Relaxed structures: Fd-3m YRh2(100) on P63/mcm Zr5Si3(10-10)

3 cells of YRh2(100) on 2 of Zr5Si3(10-10), with [011] along [0001]; the film is strained by +4.9% and +0.6% in the plane and −3.3% along its normal. The learned potential PET-MAD placed the film on the substrate, for up to three pairs of terminations. DFT then relaxed up to 6 Å on each side of the interface, with the rest of the substrate held and the rest of the film rigid, and the same atoms of each slab alone.

The interface (42 Rh, 24 Si, 21 Y and 40 Zr atoms), relaxed in r2SCAN+rVV10:
127
Lattice="5.5519 0 0 0 15.9706 0 0 0 38.4" pbc="T T F"
Zr 4.162 2.934 6.812
Zr 1.386 5.057 6.811
Zr 4.162 10.919 6.812
Zr 1.386 13.042 6.811
Zr 0.003 0.003 7.243
Zr 2.774 0.003 7.24
Zr 0.003 7.988 7.243
Zr 2.774 7.988 7.24
Si 1.391 2.45 7.521
Si 4.166 5.539 7.518
Si 1.391 10.436 7.521
Si 4.166 13.525 7.518
Si 4.165 1.529 9.168
Si 1.39 6.458 9.167
Si 4.165 9.514 9.168
Si 1.39 14.443 9.167
Zr 0 3.994 9.505
Zr 2.776 3.995 9.504
Zr 0 11.979 9.505
Zr 2.776 11.98 9.504
Zr 1.387 1.022 10.085
Zr 4.162 6.963 10.083
Zr 1.387 9.007 10.085
Zr 4.162 14.949 10.083
Zr 4.164 2.027 11.827
Si 1.388 3.107 11.827
Si 4.164 4.878 11.827
Zr 1.388 5.958 11.827
Zr 4.164 10.013 11.827
Si 1.388 11.092 11.827
Si 4.164 12.864 11.827
Zr 1.388 13.943 11.827
Zr 1.388 1.014 13.583
Zr 4.164 6.972 13.583
Zr 1.388 8.999 13.583
Zr 4.164 14.957 13.583
Zr 0.013 3.987 14.127
Zr 2.781 3.965 14.087
Zr 2.763 11.993 14.151
Zr 5.538 11.989 14.158
Si 4.166 1.521 14.487
Si 1.433 6.414 14.5
Si 4.102 9.561 14.517
Si 1.428 14.43 14.544
Si 4.078 5.58 15.973
Si 1.442 2.424 16.079
Si 1.376 10.425 16.083
Si 4.131 13.537 16.133
Zr 5.507 7.983 16.292
Zr 2.73 7.986 16.488
Zr 0.035 15.926 16.465
Zr 2.81 0.044 16.586
Zr 4.228 3.048 16.83
Zr 1.354 4.979 16.985
Zr 4.112 10.953 17.09
Zr 1.368 12.995 17.06
Si 1.072 7.18 18.544
Si 4.378 1.102 18.568
Si 4.389 8.608 18.65
Zr 4.03 5.735 18.67
Zr 1.23 9.971 18.809
Zr 4.178 14.209 18.889
Si 1.252 14.96 18.966
Rh 5.303 3.416 19.335
Zr 2.396 2.794 19.449
Rh 2.097 12.733 19.648
Rh 3.491 10.538 19.814
Rh 1.696 5.329 19.891
Rh 2.778 0.268 20.095
Rh 2.706 7.908 20.075
Y 5.367 11.991 21.025
Y 5.439 1.108 21.128
Y 5.426 7.018 21.171
Rh 1.063 14.561 21.538
Rh 3.902 4.02 21.609
Rh 1.139 3.749 21.816
Rh 1.301 9.468 21.777
Rh 3.848 14.509 21.846
Rh 3.995 9.279 22.028
Y 2.654 6.521 22.715
Y 2.605 11.938 22.691
Y 2.609 1.325 22.814
Rh 5.247 2.643 23.638
Rh 5.385 5.256 23.589
Rh 5.428 13.253 23.621
Rh 5.414 15.861 23.632
Rh 5.519 7.993 23.706
Rh 5.431 10.623 23.687
Y 2.608 3.946 24.59
Y 2.627 9.253 24.577
Y 2.607 14.562 24.55
Rh 1.237 1.266 25.443
Rh 4.014 1.267 25.444
Rh 1.237 6.59 25.443
Rh 4.014 6.59 25.444
Rh 1.237 11.913 25.443
Rh 4.014 11.914 25.444
Y 5.401 3.929 26.329
Y 5.401 9.253 26.329
Y 5.401 14.576 26.329
Rh 2.626 2.607 27.264
Rh 2.627 5.241 27.262
Rh 2.626 7.93 27.264
Rh 2.627 10.564 27.262
Rh 2.626 13.254 27.264
Rh 2.627 15.888 27.262
Y 5.4 1.268 28.151
Y 5.4 6.592 28.151
Y 5.4 11.915 28.151
Rh 1.225 3.928 29.132
Rh 4.015 3.924 29.141
Rh 4.015 9.247 29.141
Rh 1.225 9.251 29.132
Rh 1.225 14.575 29.132
Rh 4.015 14.571 29.141
Y 2.62 1.262 29.787
Y 2.62 6.585 29.787
Y 2.62 11.909 29.787
Rh 5.403 0.001 30.86
Rh 5.405 2.519 30.855
Rh 5.403 5.324 30.86
Rh 5.405 7.842 30.855
Rh 5.403 10.648 30.86
Rh 5.405 13.166 30.855
Y 2.622 3.922 31.608
Y 2.622 9.245 31.608
Y 2.622 14.569 31.608

The strained slab of Fd-3m YRh2(100) alone (42 Rh and 21 Y atoms), relaxed in r2SCAN+rVV10:
63
Lattice="5.5519 0 0 0 15.9706 0 0 0 25.6" pbc="T T F"
Rh 2.61 2.569 7.082
Rh 2.61 5.319 7.08
Rh 2.609 7.893 7.081
Rh 2.61 10.643 7.08
Rh 2.61 13.216 7.081
Rh 2.61 15.966 7.08
Y 5.386 1.283 7.675
Y 5.385 6.608 7.676
Y 5.386 11.93 7.676
Rh 1.213 3.945 8.779
Rh 4.007 3.945 8.779
Rh 1.213 9.269 8.779
Rh 4.007 9.268 8.779
Rh 1.213 14.592 8.779
Rh 4.007 14.592 8.779
Y 2.61 1.283 9.561
Y 2.61 6.606 9.561
Y 2.61 11.93 9.562
Rh 5.386 0 10.499
Rh 5.386 2.567 10.499
Rh 5.386 5.323 10.499
Rh 5.386 7.891 10.499
Rh 5.386 10.647 10.499
Rh 5.386 13.214 10.499
Y 2.61 3.945 11.428
Y 2.61 9.268 11.428
Y 2.61 14.592 11.428
Rh 1.221 1.284 12.35
Rh 3.998 1.285 12.351
Rh 1.221 6.607 12.35
Rh 3.998 6.608 12.351
Rh 1.221 11.931 12.35
Rh 3.998 11.932 12.351
Y 5.386 3.947 13.236
Y 5.386 9.271 13.236
Y 5.386 14.594 13.236
Rh 2.61 2.625 14.17
Rh 2.611 5.258 14.169
Rh 2.61 7.948 14.17
Rh 2.611 10.582 14.169
Rh 2.61 13.272 14.17
Rh 2.611 15.906 14.169
Y 5.384 1.286 15.058
Y 5.384 6.61 15.058
Y 5.384 11.933 15.058
Rh 1.209 3.946 16.039
Rh 4 3.941 16.048
Rh 1.209 9.269 16.039
Rh 4 9.265 16.048
Rh 1.209 14.593 16.039
Rh 4 14.588 16.048
Y 2.605 1.28 16.694
Y 2.605 6.603 16.694
Y 2.605 11.927 16.694
Rh 5.388 0.018 17.767
Rh 5.39 2.537 17.762
Rh 5.388 5.342 17.767
Rh 5.39 7.86 17.762
Rh 5.388 10.666 17.767
Rh 5.39 13.184 17.762
Y 2.606 3.939 18.515
Y 2.606 9.263 18.515
Y 2.606 14.587 18.515

The interface (42 Rh, 24 Si, 21 Y and 40 Zr atoms), relaxed in r2SCAN+rVV10:
127
Lattice="5.5519 0 0 0 15.9706 0 0 0 38.4" pbc="T T F"
Si 1.388 2.424 6.512
Si 4.164 5.566 6.517
Si 1.388 10.409 6.512
Si 4.164 13.552 6.517
Zr 0.004 0.004 6.87
Zr 2.769 0.005 6.873
Zr 0.004 7.989 6.87
Zr 2.769 7.991 6.873
Zr 1.382 5.007 7.349
Zr 1.382 12.992 7.349
Zr 4.163 2.988 7.355
Zr 4.163 10.973 7.355
Si 4.164 0.918 9.128
Si 1.386 7.067 9.128
Si 4.164 8.903 9.128
Si 1.386 15.052 9.128
Zr 1.387 1.976 9.187
Zr 4.162 6.011 9.189
Zr 1.387 9.961 9.187
Zr 4.162 13.996 9.189
Zr 4.16 2.982 10.903
Zr 1.387 5.004 10.903
Zr 4.16 10.967 10.903
Zr 1.387 12.989 10.903
Zr 0 0 11.452
Zr 2.776 0 11.452
Zr 0 7.985 11.452
Zr 2.776 7.985 11.452
Si 1.388 2.439 11.838
Si 4.164 5.546 11.838
Si 1.388 10.425 11.838
Si 4.164 13.531 11.838
Si 4.164 1.554 13.372
Si 1.388 6.432 13.372
Si 4.164 9.539 13.372
Si 1.388 14.417 13.372
Zr 0 3.993 13.758
Zr 2.776 3.993 13.758
Zr 0 11.978 13.758
Zr 2.776 11.978 13.758
Zr 1.404 1.011 14.285
Zr 4.148 6.974 14.286
Zr 1.384 8.968 14.288
Zr 4.167 14.987 14.288
Zr 4.198 1.962 16.03
Si 1.502 3.095 16.029
Si 4.053 4.89 16.029
Zr 1.357 6.024 16.03
Si 1.421 11.007 16.02
Si 4.13 12.948 16.021
Zr 4.165 9.932 16.08
Zr 1.387 14.023 16.079
Zr 1.406 1.077 17.908
Zr 4.155 6.909 17.908
Zr 0.003 3.993 18.091
Zr 1.397 9.068 18.058
Zr 5.551 11.978 18.122
Zr 4.162 14.887 18.057
Zr 2.773 11.977 18.187
Si 4.194 1.565 18.695
Si 1.369 6.419 18.695
Si 4.104 9.52 18.847
Si 1.457 14.437 18.843
Zr 2.779 3.99 19.713
Rh 0.014 8.011 20.207
Rh 5.55 15.94 20.207
Rh 0.108 2.649 20.292
Rh 5.461 5.33 20.294
Rh 0.083 10.636 20.359
Rh 5.501 13.312 20.363
Y 2.706 0.91 21.083
Y 2.864 7.07 21.083
Y 2.792 11.975 21.243
Rh 1.455 4.004 22.078
Rh 4.106 3.974 22.072
Rh 1.422 9.335 22.152
Rh 4.237 9.345 22.153
Rh 1.337 14.608 22.154
Rh 4.153 14.614 22.151
Y 5.508 1.342 22.963
Y 0.064 6.638 22.963
Y 0.014 11.974 23.066
Rh 2.778 2.644 23.905
Rh 2.796 5.335 23.905
Rh 2.808 7.984 23.947
Rh 2.81 10.644 23.943
Rh 2.766 13.306 23.943
Rh 2.768 15.966 23.947
Y 0.021 9.28 24.845
Y 0.003 14.669 24.844
Y 0.012 3.989 24.863
Rh 1.4 1.329 25.736
Rh 4.175 1.328 25.735
Rh 1.4 6.653 25.736
Rh 4.175 6.652 25.735
Rh 1.4 11.976 25.736
Rh 4.175 11.976 25.735
Y 2.788 3.992 26.621
Y 2.788 9.315 26.621
Y 2.788 14.639 26.621
Rh 0.013 2.669 27.555
Rh 0.014 5.303 27.553
Rh 0.013 7.993 27.555
Rh 0.014 10.627 27.553
Rh 0.013 13.316 27.555
Rh 0.014 15.95 27.553
Y 2.786 1.331 28.443
Y 2.786 6.654 28.443
Y 2.786 11.978 28.443
Rh 1.402 3.986 29.433
Rh 4.163 3.99 29.424
Rh 1.402 9.309 29.433
Rh 4.163 9.314 29.424
Rh 1.402 14.633 29.433
Rh 4.163 14.637 29.424
Y 0.007 1.324 30.079
Y 0.007 6.648 30.079
Y 0.007 11.971 30.079
Rh 2.792 2.581 31.147
Rh 2.792 7.905 31.147
Rh 2.792 13.228 31.147
Rh 2.79 0.063 31.152
Rh 2.79 5.387 31.152
Rh 2.79 10.71 31.152
Y 0.008 3.984 31.9
Y 0.008 9.307 31.9
Y 0.008 14.631 31.9

The interface (42 Rh, 24 Si, 21 Y and 40 Zr atoms), relaxed in r2SCAN+rVV10:
127
Lattice="5.5519 0 0 0 15.9706 0 0 0 38.4" pbc="T T F"
Zr 4.162 2.934 6.723
Zr 1.386 5.057 6.722
Zr 4.162 10.919 6.723
Zr 1.386 13.042 6.722
Zr 0.003 0.003 7.154
Zr 2.774 0.003 7.151
Zr 0.003 7.988 7.154
Zr 2.774 7.988 7.151
Si 1.391 2.45 7.433
Si 4.166 5.539 7.429
Si 1.391 10.436 7.433
Si 4.166 13.525 7.429
Si 4.165 1.529 9.079
Si 1.39 6.458 9.078
Si 4.165 9.514 9.079
Si 1.39 14.443 9.078
Zr 0 3.994 9.416
Zr 2.776 3.995 9.415
Zr 0 11.979 9.416
Zr 2.776 11.98 9.415
Zr 1.387 1.022 9.996
Zr 4.162 6.963 9.994
Zr 1.387 9.007 9.996
Zr 4.162 14.949 9.994
Zr 4.164 2.027 11.738
Si 1.388 3.107 11.738
Si 4.164 4.878 11.738
Zr 1.388 5.958 11.738
Zr 4.164 10.013 11.738
Si 1.388 11.092 11.738
Si 4.164 12.864 11.738
Zr 1.388 13.943 11.738
Zr 1.388 1.014 13.494
Zr 4.164 6.972 13.494
Zr 1.388 8.999 13.494
Zr 4.164 14.957 13.494
Zr 2.769 3.984 14.042
Zr 5.545 3.989 14.045
Zr 0.007 11.981 14.044
Zr 2.783 11.987 14.042
Si 4.207 1.534 14.413
Si 1.345 6.426 14.42
Si 4.206 9.544 14.42
Si 1.344 14.437 14.413
Si 1.375 2.428 15.985
Si 4.149 5.55 15.976
Si 1.403 10.419 15.975
Si 4.179 13.542 15.984
Zr 2.776 7.983 16.229
Zr 2.777 -0.001 16.284
Zr 0.001 7.985 16.511
Zr 0.002 -0.001 16.563
Zr 4.166 2.942 16.853
Zr 1.315 5.028 16.89
Zr 4.235 10.943 16.889
Zr 1.386 13.026 16.854
Si 3.816 0.668 18.648
Si 1.775 7.299 18.594
Si 3.784 8.682 18.579
Si 1.742 15.298 18.652
Zr 1.64 2.361 18.832
Zr 3.785 5.576 18.753
Zr 1.762 10.386 18.753
Zr 3.917 13.604 18.828
Rh 4.646 2.849 19.413
Rh 0.905 13.112 19.412
Rh 5.545 7.976 19.759
Y 0.712 5.313 20.481
Y 4.834 10.646 20.484
Y 5.551 15.963 20.678
Rh 2.882 1.314 20.924
Rh 2.669 14.626 20.93
Rh 3.204 6.732 21.035
Rh 2.349 9.203 21.029
Rh 3.022 4.018 21.147
Rh 2.51 11.923 21.149
Y 0.087 2.736 22.232
Y 5.456 13.227 22.232
Y 5.545 7.982 22.422
Rh 1.444 0.081 23.047
Rh 4.312 5.348 23.017
Rh 1.231 10.59 23.017
Rh 4.103 15.86 23.048
Rh 1.586 5.361 23.089
Rh 3.957 10.577 23.087
Y 2.858 2.657 23.891
Y 2.685 13.276 23.89
Y 2.77 7.966 23.991
Rh 5.515 1.328 24.804
Rh 0.066 3.988 24.849
Rh 5.471 11.972 24.82
Rh 0.032 14.63 24.826
Rh 0.018 6.613 24.912
Rh 5.529 9.347 24.939
Y 2.773 5.301 25.783
Y 2.773 10.624 25.783
Y 2.773 15.948 25.783
Rh 1.384 2.638 26.667
Rh 4.161 2.639 26.668
Rh 1.384 7.961 26.667
Rh 4.161 7.962 26.668
Rh 1.384 13.285 26.667
Rh 4.161 13.286 26.668
Y 5.548 0.048 27.561
Y 5.548 5.371 27.561
Y 5.548 10.694 27.561
Rh 2.773 1.289 28.514
Rh 2.778 3.934 28.526
Rh 2.773 6.612 28.514
Rh 2.778 9.258 28.526
Rh 2.773 11.936 28.514
Rh 2.778 14.581 28.526
Y 0.001 2.766 29.345
Y 0.001 8.089 29.345
Y 0.001 13.413 29.345
Rh 1.341 0.005 30.255
Rh 4.216 0.008 30.252
Rh 1.341 5.328 30.255
Rh 4.216 5.332 30.252
Rh 1.341 10.652 30.255
Rh 4.216 10.655 30.252
Y 2.775 2.65 31.158
Y 2.775 7.974 31.158
Y 2.775 13.297 31.158
Rh 0.008 1.666 31.729
Rh 0.008 6.989 31.729
Rh 0.008 12.313 31.729

The strained slab of Fd-3m YRh2(100) alone (42 Rh and 21 Y atoms), relaxed in r2SCAN+rVV10:
63
Lattice="5.5519 0 0 0 15.9706 0 0 0 25.6" pbc="T T F"
Rh 4.547 2.642 6.845
Rh 4.546 7.947 6.845
Rh 0.986 13.28 6.85
Y 0.005 5.307 7.337
Y 5.543 10.629 7.348
Y 0.009 15.957 7.348
Rh 2.807 1.351 8.316
Rh 2.806 3.943 8.305
Rh 2.808 6.667 8.315
Rh 2.805 9.258 8.307
Rh 2.734 11.993 8.312
Rh 2.738 14.586 8.303
Y 0.138 2.65 9.22
Y 0.138 7.968 9.219
Y 5.386 13.295 9.22
Rh 1.347 5.302 10.029
Rh 1.364 10.633 10.047
Rh 4.178 10.617 10.044
Rh 1.364 15.939 10.047
Rh 4.177 15.957 10.044
Rh 4.16 5.3 10.066
Y 2.854 2.639 10.931
Y 2.853 7.963 10.931
Y 2.672 13.286 10.931
Rh 0.025 1.32 11.876
Rh 5.549 3.985 11.909
Rh 5.549 6.644 11.88
Rh 0.026 9.308 11.905
Rh 5.511 11.967 11.877
Rh 5.51 14.632 11.906
Y 2.77 5.296 12.808
Y 2.77 10.62 12.808
Y 2.77 15.943 12.808
Rh 1.381 2.633 13.692
Rh 4.158 2.634 13.693
Rh 1.381 7.957 13.692
Rh 4.158 7.958 13.693
Rh 1.381 13.28 13.692
Rh 4.158 13.281 13.693
Y 5.545 0.043 14.586
Y 5.545 5.366 14.586
Y 5.545 10.69 14.586
Rh 2.77 1.284 15.539
Rh 2.77 6.608 15.539
Rh 2.77 11.931 15.539
Rh 2.775 3.93 15.551
Rh 2.775 9.253 15.551
Rh 2.775 14.577 15.551
Y 5.55 2.761 16.37
Y 5.55 8.085 16.37
Y 5.55 13.408 16.37
Rh 1.338 0 17.28
Rh 4.213 0.004 17.277
Rh 1.338 5.324 17.28
Rh 4.213 5.327 17.277
Rh 1.338 10.647 17.28
Rh 4.213 10.651 17.277
Y 2.772 2.646 18.183
Y 2.772 7.969 18.183
Y 2.772 13.293 18.183
Rh 0.005 1.661 18.754
Rh 0.005 6.985 18.754
Rh 0.005 12.308 18.754
